Relaxed structures: Fm-3m NbC(100) on F-43m AlAs(110)

9 cells of NbC(100) on 4 of AlAs(110), with [01-2] along [1-1-1]; the film is strained by +3.4% and −2.5% in the plane and +0.1% along its normal. The learned potential PET-MAD placed the film on the substrate, for up to three pairs of terminations. DFT then relaxed up to 6 Å on each side of the interface, with the rest of the substrate held and the rest of the film rigid, and the same atoms of each slab alone.

The interface (36 Al, 36 As, 54 C and 54 Nb atoms), relaxed in r2SCAN+rVV10:
180
Lattice="8.0146 5.6672 0 -8.0146 5.6672 0 0 0 43.2" pbc="T T F"
As -2.008 4.08 6.739
As 2 4.08 6.739
As -2.008 9.747 6.739
As 2 9.747 6.739
Al -4.011 5.238 7.418
Al -0.003 5.238 7.418
Al 4.004 5.238 7.418
Al -0.003 10.905 7.418
Al -2.003 2.849 8.861
Al 2.004 2.849 8.861
Al -2.003 8.516 8.861
Al 2.004 8.516 8.861
As -0.001 1.425 8.974
As -4.008 7.093 8.974
As -0.001 7.093 8.974
As 4.007 7.093 8.974
As -2.003 4.222 10.938
As 2.005 4.222 10.938
As -2.003 9.889 10.938
As 2.004 9.889 10.938
Al -4.006 5.653 10.977
Al 0.002 5.652 10.977
Al 4.009 5.652 10.977
Al 0.001 11.32 10.977
As 0 1.417 12.96
Al -2.004 2.834 12.96
Al 2.004 2.834 12.96
As -4.007 7.084 12.96
As 0 7.084 12.96
As 4.007 7.084 12.96
Al -2.004 8.501 12.96
Al 2.004 8.501 12.96
Al 0 0 14.964
As -6.011 4.25 14.964
As -2.004 4.25 14.964
As 2.004 4.25 14.964
As 6.011 4.25 14.964
Al -4.007 5.667 14.964
Al 0 5.667 14.964
Al 4.007 5.667 14.964
As 0 1.417 16.967
Al -2.004 2.834 16.967
Al 2.004 2.834 16.967
As -4.007 7.084 16.967
As 0 7.084 16.967
As 4.007 7.084 16.967
Al -2.004 8.501 16.967
Al 2.004 8.501 16.967
As -6.004 4.259 18.95
As 2 4.311 18.914
Al 0.02 0.019 18.996
As -2.024 4.237 18.961
As 6.036 4.271 18.952
Al -4.001 5.686 18.991
Al -0.036 5.67 19.001
Al 4.028 5.673 18.991
Al -2.044 2.776 20.931
Al 2.023 2.885 20.866
Al 1.958 8.404 20.862
Al -1.951 8.536 20.948
As 0.024 1.488 20.995
As 3.975 7.04 21.048
As -3.995 7.184 20.96
As -0.035 7.043 21.058
As -2.118 4.359 22.724
As 1.983 9.839 22.75
As 1.95 4.218 22.91
As 6.139 4.34 22.902
Al -4.124 5.641 22.876
Al -7.694 5.823 23.037
Al -0.042 5.506 23.055
Al 4.119 5.58 23.06
C 0.972 0.795 25.014
C 0.132 5.21 25.25
C 4.558 5.855 25.158
C -1.62 2.657 25.349
C -4.289 4.556 25.349
C -2.529 7.098 25.281
C 1.922 7.708 25.313
Nb 0.632 3.009 25.396
C 2.892 3.25 25.405
Nb -2.102 4.845 25.407
Nb -2.927 9.24 25.425
C -0.678 9.559 25.429
Nb 1.505 9.824 25.434
Nb 2.369 5.55 25.455
Nb 6.768 6.19 25.457
Nb -4.739 6.776 25.451
Nb -0.328 7.407 25.487
Nb 4.147 8.059 25.485
C 0.598 2.987 27.527
Nb 1.035 0.773 27.581
Nb -1.605 2.675 27.602
Nb 2.82 3.304 27.591
C 5.051 3.62 27.571
Nb -4.302 4.581 27.593
C -2.08 4.877 27.564
Nb 0.131 5.191 27.573
C 2.365 5.515 27.562
Nb 4.58 5.81 27.58
C 6.818 6.15 27.552
C -4.754 6.761 27.551
Nb -2.542 7.085 27.613
C -0.304 7.39 27.559
Nb 1.932 7.72 27.619
C 4.162 8.026 27.554
Nb -0.736 9.615 27.607
C 1.492 9.913 27.593
C 1.037 0.789 29.795
C -1.629 2.675 29.827
Nb 0.594 2.999 29.771
C 2.824 3.302 29.823
Nb 5.046 3.623 29.787
C -4.302 4.566 29.831
Nb -2.079 4.882 29.789
C 0.152 5.195 29.818
Nb 2.373 5.505 29.779
C 4.603 5.826 29.809
Nb 6.819 6.136 29.785
Nb -4.749 6.768 29.798
C -2.523 7.084 29.828
Nb -0.289 7.398 29.794
C 1.929 7.71 29.834
Nb 4.163 8.033 29.773
C -0.74 9.601 29.831
Nb 1.484 9.921 29.792
Nb 1.041 0.789 32.036
Nb -1.63 2.678 32.036
C 0.596 2.993 32.036
Nb 2.822 3.308 32.036
C 5.049 3.622 32.036
Nb -4.302 4.567 32.036
C -2.075 4.882 32.036
Nb 0.151 5.197 32.036
C 2.377 5.511 32.036
Nb 4.603 5.826 32.036
C 6.83 6.141 32.036
C -4.747 6.771 32.036
Nb -2.521 7.086 32.036
C -0.294 7.401 32.036
Nb 1.932 7.715 32.036
C 4.158 8.03 32.036
Nb -0.74 9.604 32.036
C 1.487 9.919 32.036
Nb 0.595 2.993 34.232
Nb 5.048 3.623 34.232
Nb -2.076 4.882 34.232
Nb 2.376 5.512 34.232
Nb 6.829 6.141 34.232
Nb -4.748 6.771 34.232
Nb -0.295 7.401 34.232
Nb 4.157 8.031 34.232
Nb 1.486 9.92 34.232
C 1.04 0.788 34.29
C -1.631 2.677 34.29
C 2.821 3.307 34.29
C -4.303 4.566 34.29
C 0.15 5.196 34.29
C 4.602 5.825 34.29
C -2.522 7.085 34.29
C 1.931 7.715 34.29
C -0.741 9.604 34.29
Nb 1.04 0.79 36.351
Nb -1.631 2.68 36.351
Nb 2.821 3.309 36.351
Nb -4.303 4.569 36.351
Nb 0.15 5.198 36.351
Nb 4.602 5.828 36.351
Nb -2.522 7.087 36.351
Nb 1.931 7.717 36.351
Nb -0.741 9.606 36.351
C 0.597 2.992 36.559
C 5.05 3.622 36.559
C -2.075 4.881 36.559
C 2.378 5.511 36.559
C 6.831 6.141 36.559
C -4.746 6.77 36.559
C -0.294 7.4 36.559
C 4.159 8.03 36.559
C 1.488 9.919 36.559

The strained slab of Fm-3m NbC(100) alone (54 C and 54 Nb atoms), relaxed in r2SCAN+rVV10:
108
Lattice="8.0146 5.6672 0 -8.0146 5.6672 0 0 0 25.6" pbc="T T F"
C 1.062 0.798 7.188
C -1.61 2.687 7.188
C 2.843 3.317 7.188
C -4.281 4.576 7.188
C 0.171 5.206 7.188
C 4.624 5.836 7.188
C -2.5 7.095 7.188
C 1.952 7.725 7.188
C -0.719 9.614 7.188
Nb 0.617 3.002 7.369
Nb 5.069 3.632 7.369
Nb -2.055 4.891 7.369
Nb 2.398 5.521 7.369
Nb 6.85 6.151 7.369
Nb -4.726 6.781 7.369
Nb -0.274 7.41 7.369
Nb 4.179 8.04 7.369
Nb 1.507 9.929 7.369
C 0.616 3.002 9.434
C 5.069 3.632 9.434
C -2.055 4.891 9.434
C 2.398 5.521 9.434
C 6.85 6.151 9.434
C -4.727 6.78 9.434
C -0.274 7.41 9.434
C 4.179 8.04 9.434
C 1.507 9.929 9.434
Nb 1.062 0.798 9.505
Nb -1.609 2.687 9.505
Nb 2.843 3.317 9.505
Nb -4.281 4.576 9.505
Nb 0.171 5.206 9.505
Nb 4.624 5.836 9.505
Nb -2.5 7.095 9.505
Nb 1.952 7.725 9.505
Nb -0.719 9.614 9.505
C 1.062 0.798 11.718
C -1.61 2.688 11.718
Nb 0.616 3.003 11.669
C 2.843 3.317 11.718
Nb 5.068 3.632 11.669
C -4.281 4.577 11.718
Nb -2.055 4.892 11.669
C 0.171 5.206 11.718
Nb 2.397 5.521 11.669
C 4.624 5.836 11.718
Nb 6.85 6.151 11.669
Nb -4.727 6.78 11.669
C -2.5 7.095 11.718
Nb -0.274 7.41 11.669
C 1.952 7.725 11.718
Nb 4.178 8.04 11.669
C -0.719 9.614 11.718
Nb 1.506 9.93 11.669
Nb 1.062 0.798 13.924
Nb -1.61 2.687 13.924
C 0.617 3.002 13.924
Nb 2.843 3.317 13.924
C 5.069 3.632 13.924
Nb -4.281 4.576 13.924
C -2.055 4.891 13.924
Nb 0.171 5.206 13.924
C 2.398 5.521 13.924
Nb 4.624 5.836 13.924
C 6.85 6.151 13.924
C -4.726 6.78 13.924
Nb -2.5 7.095 13.924
C -0.274 7.41 13.924
Nb 1.952 7.725 13.924
C 4.179 8.04 13.924
Nb -0.719 9.614 13.924
C 1.507 9.929 13.924
Nb 0.616 3.003 16.119
Nb 5.068 3.632 16.119
Nb -2.056 4.892 16.119
Nb 2.397 5.521 16.119
Nb 6.849 6.151 16.119
Nb -4.727 6.781 16.119
Nb -0.275 7.41 16.119
Nb 4.178 8.04 16.119
Nb 1.506 9.929 16.119
C 1.061 0.797 16.178
C -1.611 2.687 16.178
C 2.842 3.316 16.178
C -4.282 4.576 16.178
C 0.17 5.205 16.178
C 4.623 5.835 16.178
C -2.501 7.094 16.178
C 1.951 7.724 16.178
C -0.72 9.613 16.178
Nb 1.061 0.8 18.238
Nb -1.611 2.689 18.238
Nb 2.842 3.319 18.238
Nb -4.282 4.578 18.238
Nb 0.17 5.208 18.238
Nb 4.623 5.838 18.238
Nb -2.501 7.097 18.238
Nb 1.951 7.727 18.238
Nb -0.72 9.616 18.238
C 0.618 3.002 18.447
C 5.07 3.631 18.447
C -2.054 4.891 18.447
C 2.399 5.52 18.447
C 6.851 6.15 18.447
C -4.726 6.78 18.447
C -0.273 7.41 18.447
C 4.18 8.039 18.447
C 1.508 9.928 18.447
